Relaxed structures: In0.5Ga0.5As0.9375Sb0.0625/GaAs0.375Sb0.625 on InP(001)

Each layer is strained to the substrate's lattice, and an alloy is one quasirandom cell.

A superlattice of the two layers (As34Ga34In14Sb14), relaxed in r2SCAN:
96
Lattice="8.3226 0 0 0 8.3226 0 0 0 35.6675" pbc="T T T"
Ga 4.108 4.171 0.625
In 0.057 0.047 0.736
In 0.047 4.115 0.726
In 4.112 8.307 0.668
As 6.112 4.155 2.065
As 6.23 0.013 2.199
As 2.21 4.236 2.208
As 2.103 8.233 2.345
In 6.188 2.126 3.72
Ga 2.128 6.194 3.719
In 6.206 6.203 3.703
In 2.123 2.114 3.756
As 0.106 6.132 5.132
As 4.063 6.237 5.249
As 8.31 2.188 5.257
As 4.165 2.078 5.359
Ga 4.133 4.175 6.646
Ga 0.039 4.2 6.653
In 0.035 8.284 6.667
Ga 4.125 8.304 6.658
As 6.229 4.244 7.959
As 2.104 4.153 8.071
As 6.119 8.233 8.067
As 2.204 0.018 8.18
Ga 6.107 6.199 9.424
Ga 2.13 2.124 9.54
In 6.215 2.115 9.525
Ga 2.201 6.21 9.458
Sb 8.303 6.247 10.82
As 0.112 2.084 10.942
As 4.166 6.133 10.944
As 4.068 2.193 11.061
Ga 4.132 4.198 12.498
In 4.143 8.29 12.473
In 0.036 0.043 12.56
In 0.023 4.127 12.556
As 6.13 4.155 13.96
As 2.188 4.273 14.03
As 6.228 0.018 14.051
As 2.112 8.214 14.12
In 2.107 2.105 15.507
Ga 2.11 6.221 15.549
In 6.21 2.111 15.6
In 6.228 6.223 15.581
As 0.132 6.223 17.029
As 0.045 2.1 17.11
As 4.112 2.087 17.146
As 4.041 6.237 17.072
Ga 0.121 8.305 18.426
Ga 4.047 8.321 18.449
Ga 0.122 4.182 18.46
Ga 4.047 4.165 18.463
As 2.085 0.006 19.929
As 2.09 4.156 19.946
Sb 6.239 4.174 19.901
Sb 6.242 8.31 19.885
Ga 2.084 2.079 21.347
Ga 2.137 6.245 21.302
Ga 6.153 6.245 21.447
Ga 6.245 2.078 21.451
As 0.019 2.079 22.788
As 4.145 2.078 22.777
As 4.117 6.244 22.796
Sb 0.017 6.244 22.869
Ga 4.147 0.007 24.164
Ga 4.147 4.154 24.165
Ga 0.007 0.132 24.287
Ga 0.006 4.029 24.285
Sb 2.116 0.044 25.797
Sb 6.202 0.039 25.805
Sb 2.113 4.116 25.801
Sb 6.204 4.121 25.809
Ga 2.078 6.244 27.294
Ga 6.247 6.244 27.344
Ga 2.188 2.077 27.418
Ga 6.125 2.078 27.458
Sb 0.025 2.069 28.908
As 4.126 2.078 28.899
Sb 4.134 6.244 28.886
Sb 0.033 6.252 28.911
Ga 4.078 0.108 30.365
Ga 4.081 4.053 30.356
Ga 0.101 0.006 30.514
Ga 0.106 4.154 30.472
As 2.149 0.035 31.897
Sb 6.191 0.045 31.924
As 2.133 4.124 31.863
Sb 6.215 4.112 31.884
Ga 2.204 6.224 33.209
Ga 2.111 2.097 33.335
Ga 6.08 6.222 33.382
Ga 6.231 2.098 33.544
Sb 0.026 6.245 34.664
As 0.069 2.079 34.765
As 4.106 2.164 34.845
As 4.096 6.155 34.804
